Relaxed structures: R-3m LiPb(11-20) on P4/mmm MnIr(110)

3 cells of LiPb(11-20) on 4 of MnIr(110), with [1-10-1] along [001]; the film is strained by +3.2% and +2.1% in the plane and −2.7% along its normal. The learned potential PET-MAD placed the film on the substrate, for up to three pairs of terminations. DFT then relaxed up to 6 Å on each side of the interface, with the rest of the substrate held and the rest of the film rigid, and the same atoms of each slab alone.

The strained slab of R-3m LiPb(11-20) alone (15 Li and 15 Pb atoms), relaxed in r2SCAN+rVV10:
30
Lattice="3.5982 0 0 0 15.4338 0 0 0 23.04" pbc="T T F"
Pb 2.769 1.984 6.661
Li 0.969 4.553 6.662
Pb 2.769 7.129 6.66
Li 0.97 9.698 6.661
Pb 2.769 12.273 6.661
Li 0.97 14.841 6.66
Li 0.97 1.441 9.12
Pb 2.769 4.055 9.052
Li 0.97 6.587 9.119
Pb 2.769 9.2 9.052
Li 0.97 11.732 9.12
Pb 2.769 14.345 9.051
Pb 2.769 1.888 11.534
Li 0.97 4.46 11.534
Pb 2.769 7.032 11.534
Li 0.97 9.605 11.534
Pb 2.769 12.177 11.534
Li 0.97 14.749 11.534
Li 0.97 1.899 13.92
Li 0.97 7.044 13.92
Li 0.97 12.188 13.92
Pb 2.764 4.47 14.004
Pb 2.764 9.614 14.004
Pb 2.764 14.759 14.004
Pb 2.762 1.894 16.402
Li 0.966 4.463 16.397
Pb 2.762 7.038 16.402
Li 0.966 9.608 16.397
Pb 2.762 12.183 16.402
Li 0.966 14.752 16.397
